Relaxed surfaces of In3ScO6 (Ia-3)

Miller indices refer to the conventional cell with roughly a = 10.1 Å. A slab's termination, or an adsorbate's site, needn't be the most stable one. Unless it was free, the lattice is the bulk crystal's, which may come from another functional.

A (111) slab (48 In, 96 O and 16 Sc atoms), relaxed in r2SCAN:
160
Lattice="14.2721 0 0 7.1361 12.36 0 0 0 25.7108" pbc="T T F"
O 5.49 3.087 7.477
O 8.853 3.211 7.477
O 7.064 6.062 7.477
O 7.382 0.049 7.797
O 3.487 5.943 7.797
O 10.539 6.369 7.797
O 14.461 6.205 7.912
O 12.415 9.094 7.912
O 15.941 9.421 7.912
O 16.12 3.337 8.02
O 9.102 9.091 8.02
O 17.594 12.292 8.02
Sc 7.136 4.12 8.222
In 12.484 6.982 8.268
In 16.256 7.32 8.268
In 14.077 10.418 8.268
In 5.69 1.216 8.428
In 10.374 4.319 8.428
In 5.344 6.825 8.428
In 8.933 1.338 8.541
In 3.828 3.954 8.541
In 8.646 7.067 8.541
Sc 14.365 4.222 8.564
Sc 10.746 10.169 8.564
Sc 17.706 10.329 8.564
In 12.17 0.841 8.781
In 1.779 1.4 8.781
O 13.9 2.004 8.809
In 7.459 10.119 8.781
O 19.859 11.036 8.809
O 9.057 11.68 8.809
O 12.392 4.777 9.017
O 18.212 8.343 9.017
O 12.213 11.6 9.017
O 3.845 1.829 9.351
O 10.765 2.415 9.351
O 6.798 8.116 9.351
O 7.189 2.282 9.53
O 5.518 4.993 9.53
O 8.701 5.085 9.53
O 12.635 7.345 10.356
O 15.866 7.269 10.356
O 14.316 10.106 10.356
O 14.601 4.232 10.577
O 10.636 9.959 10.577
O 17.579 10.529 10.577
O 9.141 0.747 10.851
O 12.371 0.735 10.924
O 1.587 1.279 10.924
O 3.213 4.07 10.851
O 9.055 7.542 10.851
O 7.45 10.346 10.924
In 13.984 2.194 11.212
In 12.716 5.287 11.169
In 17.607 8.368 11.169
In 19.652 11.013 11.212
In 12.493 11.064 11.169
In 9.18 11.513 11.212
Sc 3.588 2.105 11.41
Sc 10.655 2.055 11.41
Sc 7.165 8.2 11.41
Sc 14.272 8.24 11.385
In 7.424 1.936 11.579
In 5.1 4.963 11.579
In 16.076 5.435 11.602
In 8.884 5.461 11.579
In 10.941 8.081 11.602
In 15.8 11.204 11.602
O 5.5 2.804 11.918
O 9.093 3.361 11.918
O 6.815 6.195 11.918
O 3.88 0.028 11.954
O 12.308 3.347 11.954
O 5.22 8.985 11.954
O 10.989 5.961 12.188
O 17.887 6.536 12.188
O 13.94 12.223 12.188
O 14.236 6.352 12.405
O 12.655 9.215 12.405
O 15.925 9.153 12.405
O 14.308 1.888 13.305
O 8.753 11.385 13.305
O 19.755 11.447 13.305
O 10.657 1.704 13.523
O 3.283 2.279 13.523
O 7.468 8.378 13.523
O 7.458 2.046 13.793
O 5.179 4.879 13.793
O 16.237 4.893 13.757
O 8.772 5.436 13.793
O 10.392 8.212 13.757
O 16.188 11.615 13.757
In 3.331 0.159 14.109
In 5.388 2.779 14.132
In 12.469 2.805 14.109
In 9.172 3.277 14.132
In 6.848 6.304 14.132
In 5.609 9.396 14.109
Sc 0 0 14.325
Sc 7.107 0.04 14.3
Sc 10.684 6.135 14.3
Sc 3.617 6.185 14.3
In 15.829 2.953 14.542
In 14.561 6.046 14.499
In 12.228 9.087 14.499
In 8.915 9.536 14.542
In 16.028 9.587 14.499
In 18.073 12.232 14.542
O 12.685 6.961 14.787
O 16.174 7.505 14.787
O 13.958 10.254 14.787
O 5.218 0.698 14.86
O 11.059 4.17 14.86
O 5.132 7.493 14.86
O 13.943 4.008 15.134
O 18.102 10.071 15.134
O 10.772 10.641 15.134
O 1.638 0.895 15.354
O 12.679 0.971 15.354
O 7.092 10.495 15.354
O 5.571 3.155 16.181
O 8.754 3.247 16.181
O 7.083 5.958 16.181
O 7.474 0.124 16.359
O 3.507 5.825 16.359
O 10.427 6.411 16.359
O 16.152 3.463 16.694
O 9.195 9 16.694
O 17.469 12.257 16.694
O 14.644 6.236 16.902
In 12.493 6.84 16.93
In 16.374 7.399 16.93
O 12.351 8.92 16.902
O 15.822 9.564 16.902
In 13.949 10.481 16.93
Sc 14.18 4.018 17.146
Sc 17.975 10.271 17.146
Sc 10.662 10.431 17.146
In 5.626 1.173 17.17
In 10.444 4.286 17.17
In 5.339 6.902 17.17
In 8.928 1.415 17.283
In 3.898 3.921 17.283
In 8.582 7.024 17.283
In 12.289 0.92 17.443
In 1.788 1.258 17.443
In 7.331 10.183 17.443
Sc 7.136 4.12 17.489
O 12.424 4.903 17.691
O 18.086 8.308 17.691
O 12.306 11.509 17.691
O 14.084 2.035 17.799
O 19.74 11.179 17.799
O 8.993 11.506 17.799
O 3.733 1.872 17.914
O 10.785 2.297 17.914
O 6.89 8.191 17.914
O 7.208 2.178 18.234
O 5.419 5.029 18.234
O 8.782 5.153 18.234
